Relaxed structures from a DFT study of SiFI2 adsorbed on Si-terminated tetragonal MoSi2(112)

They can include metastable forms and reference structures, such as a clean host or a free molecule. Learned potentials proposed many of the starting structures, and made any amorphous part.

A slab (FI2Mo24Si61), relaxed in rev-vdW-DF2 with the first 48 atoms held:
88
Lattice="12.8556 0 0 -3.222 9.6417 0 0 0 25" pbc="T T F"
Si 3.178 3.18 6
Si 9.606 3.18 6
Si -0.039 6.394 6
Si 6.389 6.394 6
Si 3.172 9.608 6
Si 9.6 9.608 6
Si 5.609 2.397 6.673
Si 12.036 2.397 6.673
Si 2.392 5.611 6.673
Si 8.82 5.611 6.673
Si -0.825 8.825 6.673
Si 5.603 8.825 6.673
Mo 1.581 1.583 7.321
Mo 8.009 1.583 7.321
Mo 4.793 4.797 7.321
Mo 11.22 4.797 7.321
Mo 1.576 8.011 7.321
Mo 8.004 8.011 7.321
Si 3.982 0.769 7.968
Si 10.41 0.769 7.968
Si 0.765 3.983 7.968
Si 7.193 3.983 7.968
Si 3.977 7.197 7.968
Si 10.404 7.197 7.968
Si 3.196 3.199 8.641
Si 9.624 3.199 8.641
Si -0.02 6.413 8.641
Si 6.407 6.413 8.641
Si 3.191 9.627 8.641
Si 9.619 9.627 8.641
Mo 5.597 2.385 9.289
Mo 12.024 2.385 9.289
Mo 2.38 5.599 9.289
Mo 8.808 5.599 9.289
Mo -0.836 8.813 9.289
Mo 5.591 8.813 9.289
Si 1.57 1.571 9.937
Si 7.997 1.571 9.937
Si 4.781 4.785 9.937
Si 11.209 4.785 9.937
Si 1.564 7.999 9.937
Si 7.992 7.999 9.937
Si 4 0.787 10.609
Si 10.428 0.787 10.609
Si 0.784 4.001 10.609
Si 7.212 4.001 10.609
Si 3.995 7.215 10.609
Si 10.423 7.215 10.609
Mo 3.187 3.188 11.268
Mo 9.602 3.195 11.303
Mo -0.028 6.395 11.258
Mo 6.407 6.381 11.274
Mo 3.185 9.626 11.262
Mo 9.608 9.616 11.268
Si 5.585 2.413 11.828
Si 8.81 5.641 11.848
Si -0.819 8.833 11.844
Si 12.034 2.391 11.863
Si 2.389 5.613 11.853
Si 5.618 8.813 11.864
Si -1.572 4.792 12.648
Si 1.593 1.561 12.719
Si 8.023 1.554 12.701
Si 4.783 4.776 12.742
Si 1.571 7.976 12.715
Si 8.036 8.002 12.743
Mo 4.016 0.795 13.162
Mo 10.451 0.8 13.181
Mo 0.807 4.02 13.175
Mo -2.379 7.242 13.151
Mo 4.02 7.228 13.159
Mo 7.221 4.039 13.29
Si 6.426 6.443 13.816
Si 3.205 9.504 13.829
Si 3.219 3.134 13.876
Si 9.633 3.079 13.894
Si 0.019 6.361 13.866
Si 9.649 9.546 13.877
Si 5.895 2.111 14.306
Si -0.516 2.24 14.342
Si 9.345 5.398 14.325
Si 2.632 5.497 14.345
Si -0.594 8.721 14.319
Si 5.78 8.763 14.388
Si 6.843 4.334 15.691
F 5.613 5.104 16.422
I 6.327 2.049 17.029
I 8.799 5.344 17.123

A slab (FI2Mo24Si61), relaxed in rev-vdW-DF2 with the first 48 atoms held:
88
Lattice="12.8556 0 0 -3.222 9.6417 0 0 0 25" pbc="T T F"
Si 3.178 3.18 6
Si 9.606 3.18 6
Si -0.039 6.394 6
Si 6.389 6.394 6
Si 3.172 9.608 6
Si 9.6 9.608 6
Si 5.609 2.397 6.673
Si 12.036 2.397 6.673
Si 2.392 5.611 6.673
Si 8.82 5.611 6.673
Si -0.825 8.825 6.673
Si 5.603 8.825 6.673
Mo 1.581 1.583 7.321
Mo 8.009 1.583 7.321
Mo 4.793 4.797 7.321
Mo 11.22 4.797 7.321
Mo 1.576 8.011 7.321
Mo 8.004 8.011 7.321
Si 3.982 0.769 7.968
Si 10.41 0.769 7.968
Si 0.765 3.983 7.968
Si 7.193 3.983 7.968
Si 3.977 7.197 7.968
Si 10.404 7.197 7.968
Si 3.196 3.199 8.641
Si 9.624 3.199 8.641
Si -0.02 6.413 8.641
Si 6.407 6.413 8.641
Si 3.191 9.627 8.641
Si 9.619 9.627 8.641
Mo 5.597 2.385 9.289
Mo 12.024 2.385 9.289
Mo 2.38 5.599 9.289
Mo 8.808 5.599 9.289
Mo -0.836 8.813 9.289
Mo 5.591 8.813 9.289
Si 1.57 1.571 9.937
Si 7.997 1.571 9.937
Si 4.781 4.785 9.937
Si 11.209 4.785 9.937
Si 1.564 7.999 9.937
Si 7.992 7.999 9.937
Si 4 0.787 10.609
Si 10.428 0.787 10.609
Si 0.784 4.001 10.609
Si 7.212 4.001 10.609
Si 3.995 7.215 10.609
Si 10.423 7.215 10.609
Mo 3.19 3.19 11.262
Mo 9.614 3.195 11.261
Mo -0.029 6.403 11.263
Mo 6.401 6.406 11.267
Mo 3.183 9.617 11.264
Mo 9.621 9.614 11.257
Si 5.608 2.403 11.845
Si 12.041 2.403 11.844
Si 2.387 5.617 11.847
Si 8.816 5.618 11.847
Si -0.828 8.832 11.848
Si 5.607 8.829 11.85
Si 1.59 1.568 12.73
Si 8.027 1.564 12.739
Si 4.804 4.781 12.727
Si 11.228 4.78 12.723
Si 1.584 7.997 12.731
Si 8.008 8.01 12.745
Mo 10.451 0.8 13.134
Mo 4.026 0.805 13.171
Mo 0.805 4.019 13.175
Mo 7.235 4.023 13.174
Mo -2.414 7.231 13.168
Mo 4.011 7.229 13.164
Si 3.217 3.141 13.862
Si 9.644 3.123 13.873
Si -0.001 6.358 13.863
Si 6.41 6.374 13.86
Si 3.229 9.562 13.861
Si 9.629 9.572 13.87
Si -0.651 2.301 14.306
Si 5.843 2.285 14.313
Si 2.628 5.506 14.315
Si 9.04 5.498 14.315
Si -0.615 8.725 14.318
Si 5.818 8.721 14.408
Si 5.872 8.917 16.743
I 8.247 1.515 17.399
I 8.221 8.622 17.483
F 4.999 7.84 17.564

A slab (FI2Mo24Si61), relaxed in rev-vdW-DF2 with the first 48 atoms held:
88
Lattice="12.8556 0 0 -3.222 9.6417 0 0 0 25" pbc="T T F"
Si 3.178 3.18 6
Si 9.606 3.18 6
Si -0.039 6.394 6
Si 6.389 6.394 6
Si 3.172 9.608 6
Si 9.6 9.608 6
Si 5.609 2.397 6.673
Si 12.036 2.397 6.673
Si 2.392 5.611 6.673
Si 8.82 5.611 6.673
Si -0.825 8.825 6.673
Si 5.603 8.825 6.673
Mo 1.581 1.583 7.321
Mo 8.009 1.583 7.321
Mo 4.793 4.797 7.321
Mo 11.22 4.797 7.321
Mo 1.576 8.011 7.321
Mo 8.004 8.011 7.321
Si 3.982 0.769 7.968
Si 10.41 0.769 7.968
Si 0.765 3.983 7.968
Si 7.193 3.983 7.968
Si 3.977 7.197 7.968
Si 10.404 7.197 7.968
Si 3.196 3.199 8.641
Si 9.624 3.199 8.641
Si -0.02 6.413 8.641
Si 6.407 6.413 8.641
Si 3.191 9.627 8.641
Si 9.619 9.627 8.641
Mo 5.597 2.385 9.289
Mo 12.024 2.385 9.289
Mo 2.38 5.599 9.289
Mo 8.808 5.599 9.289
Mo -0.836 8.813 9.289
Mo 5.591 8.813 9.289
Si 1.57 1.571 9.937
Si 7.997 1.571 9.937
Si 4.781 4.785 9.937
Si 11.209 4.785 9.937
Si 1.564 7.999 9.937
Si 7.992 7.999 9.937
Si 4 0.787 10.609
Si 10.428 0.787 10.609
Si 0.784 4.001 10.609
Si 7.212 4.001 10.609
Si 3.995 7.215 10.609
Si 10.423 7.215 10.609
Mo 3.191 3.189 11.261
Mo 9.615 3.189 11.264
Mo -0.027 6.405 11.268
Mo 6.409 6.401 11.258
Mo 3.18 9.622 11.26
Mo 9.612 9.617 11.264
Si 5.605 2.404 11.846
Si 12.03 2.406 11.845
Si 8.816 5.617 11.848
Si -0.825 8.831 11.847
Si 5.606 8.832 11.843
Si 2.398 5.612 11.855
Si 1.595 1.569 12.722
Si 8.017 1.567 12.73
Si 4.794 4.796 12.741
Si 11.229 4.784 12.734
Si 1.595 7.994 12.729
Si 8.014 7.995 12.726
Mo 4.016 7.227 13.141
Mo 4.024 0.809 13.173
Mo 10.45 0.806 13.175
Mo 0.804 4.016 13.157
Mo 7.228 4.017 13.165
Mo -2.409 7.233 13.17
Si 9.643 3.147 13.864
Si 3.191 3.154 13.858
Si 0.018 6.344 13.871
Si 6.412 6.351 13.874
Si 3.213 9.557 13.865
Si 9.64 9.566 13.865
Si -0.568 2.287 14.307
Si 5.819 2.292 14.315
Si 9.017 5.519 14.318
Si -0.596 8.715 14.315
Si 5.79 8.716 14.301
Si 2.622 5.494 14.429
Si 2.817 5.228 16.761
I 5.187 5.601 17.406
I 2.167 2.95 17.505
F 1.94 6.272 17.622

A slab (FI2Mo24Si61), relaxed in rev-vdW-DF2 with the first 48 atoms held:
88
Lattice="12.8556 0 0 -3.222 9.6417 0 0 0 25" pbc="T T F"
Si 3.178 3.18 6
Si 9.606 3.18 6
Si -0.039 6.394 6
Si 6.389 6.394 6
Si 3.172 9.608 6
Si 9.6 9.608 6
Si 5.609 2.397 6.673
Si 12.036 2.397 6.673
Si 2.392 5.611 6.673
Si 8.82 5.611 6.673
Si -0.825 8.825 6.673
Si 5.603 8.825 6.673
Mo 1.581 1.583 7.321
Mo 8.009 1.583 7.321
Mo 4.793 4.797 7.321
Mo 11.22 4.797 7.321
Mo 1.576 8.011 7.321
Mo 8.004 8.011 7.321
Si 3.982 0.769 7.968
Si 10.41 0.769 7.968
Si 0.765 3.983 7.968
Si 7.193 3.983 7.968
Si 3.977 7.197 7.968
Si 10.404 7.197 7.968
Si 3.196 3.199 8.641
Si 9.624 3.199 8.641
Si -0.02 6.413 8.641
Si 6.407 6.413 8.641
Si 3.191 9.627 8.641
Si 9.619 9.627 8.641
Mo 5.597 2.385 9.289
Mo 12.024 2.385 9.289
Mo 2.38 5.599 9.289
Mo 8.808 5.599 9.289
Mo -0.836 8.813 9.289
Mo 5.591 8.813 9.289
Si 1.57 1.571 9.937
Si 7.997 1.571 9.937
Si 4.781 4.785 9.937
Si 11.209 4.785 9.937
Si 1.564 7.999 9.937
Si 7.992 7.999 9.937
Si 4 0.787 10.609
Si 10.428 0.787 10.609
Si 0.784 4.001 10.609
Si 7.212 4.001 10.609
Si 3.995 7.215 10.609
Si 10.423 7.215 10.609
Mo 3.197 3.187 11.258
Mo 9.618 3.191 11.268
Mo -0.031 6.408 11.26
Mo 6.401 6.404 11.264
Mo 3.182 9.617 11.264
Mo 9.613 9.617 11.261
Si 5.606 2.402 11.848
Si 2.395 5.618 11.843
Si 8.819 5.617 11.847
Si -0.828 8.832 11.846
Si 5.597 8.834 11.845
Si 12.042 2.398 11.854
Si 1.583 1.582 12.741
Si 8.018 1.57 12.735
Si 4.802 4.781 12.726
Si 11.24 4.78 12.73
Si 1.583 7.995 12.73
Si 8.017 7.996 12.722
Mo 0.805 4.013 13.141
Mo 4.017 0.804 13.165
Mo 10.448 0.802 13.157
Mo 7.235 4.019 13.17
Mo -2.409 7.237 13.173
Mo 4.017 7.233 13.175
Si 3.201 3.137 13.874
Si 9.662 3.131 13.871
Si 0.002 6.343 13.865
Si 6.429 6.352 13.865
Si 3.211 9.575 13.864
Si 9.614 9.581 13.859
Si 5.805 2.306 14.319
Si 2.578 5.504 14.301
Si 9.047 5.502 14.315
Si -0.616 8.721 14.315
Si 5.854 8.714 14.307
Si -0.589 2.279 14.428
Si -0.389 2.017 16.76
I 1.982 2.394 17.398
I 8.596 9.381 17.51
F 11.592 3.063 17.62

A slab (FI2Mo24Si61), relaxed in rev-vdW-DF2 with the first 48 atoms held:
88
Lattice="12.8556 0 0 -3.222 9.6417 0 0 0 25" pbc="T T F"
Si 3.178 3.18 6
Si 9.606 3.18 6
Si -0.039 6.394 6
Si 6.389 6.394 6
Si 3.172 9.608 6
Si 9.6 9.608 6
Si 5.609 2.397 6.673
Si 12.036 2.397 6.673
Si 2.392 5.611 6.673
Si 8.82 5.611 6.673
Si -0.825 8.825 6.673
Si 5.603 8.825 6.673
Mo 1.581 1.583 7.321
Mo 8.009 1.583 7.321
Mo 4.793 4.797 7.321
Mo 11.22 4.797 7.321
Mo 1.576 8.011 7.321
Mo 8.004 8.011 7.321
Si 3.982 0.769 7.968
Si 10.41 0.769 7.968
Si 0.765 3.983 7.968
Si 7.193 3.983 7.968
Si 3.977 7.197 7.968
Si 10.404 7.197 7.968
Si 3.196 3.199 8.641
Si 9.624 3.199 8.641
Si -0.02 6.413 8.641
Si 6.407 6.413 8.641
Si 3.191 9.627 8.641
Si 9.619 9.627 8.641
Mo 5.597 2.385 9.289
Mo 12.024 2.385 9.289
Mo 2.38 5.599 9.289
Mo 8.808 5.599 9.289
Mo -0.836 8.813 9.289
Mo 5.591 8.813 9.289
Si 1.57 1.571 9.937
Si 7.997 1.571 9.937
Si 4.781 4.785 9.937
Si 11.209 4.785 9.937
Si 1.564 7.999 9.937
Si 7.992 7.999 9.937
Si 4 0.787 10.609
Si 10.428 0.787 10.609
Si 0.784 4.001 10.609
Si 7.212 4.001 10.609
Si 3.995 7.215 10.609
Si 10.423 7.215 10.609
Mo 3.197 3.187 11.258
Mo 9.618 3.192 11.268
Mo -0.031 6.408 11.26
Mo 6.401 6.404 11.264
Mo 3.182 9.617 11.263
Mo 9.613 9.617 11.261
Si 5.606 2.402 11.848
Si 2.395 5.618 11.843
Si 8.819 5.617 11.848
Si -0.828 8.831 11.846
Si 5.597 8.834 11.845
Si 12.042 2.398 11.854
Si 1.582 1.583 12.741
Si 8.018 1.57 12.735
Si 4.802 4.782 12.726
Si 11.24 4.781 12.729
Si 1.583 7.995 12.73
Si 8.017 7.997 12.722
Mo 0.805 4.013 13.142
Mo 4.016 0.803 13.165
Mo 10.449 0.802 13.157
Mo 7.235 4.019 13.17
Mo -2.409 7.236 13.173
Mo 4.017 7.234 13.176
Si 3.202 3.138 13.874
Si 9.662 3.13 13.871
Si 0.002 6.345 13.865
Si 6.429 6.353 13.865
Si 3.21 9.576 13.864
Si 9.614 9.583 13.859
Si 5.801 2.309 14.319
Si 2.576 5.505 14.301
Si 9.046 5.502 14.315
Si -0.618 8.723 14.315
Si 5.852 8.716 14.306
Si -0.592 2.282 14.429
Si -0.391 2.023 16.761
I 1.978 2.408 17.403
I 8.601 9.385 17.508
F 11.584 3.066 17.619
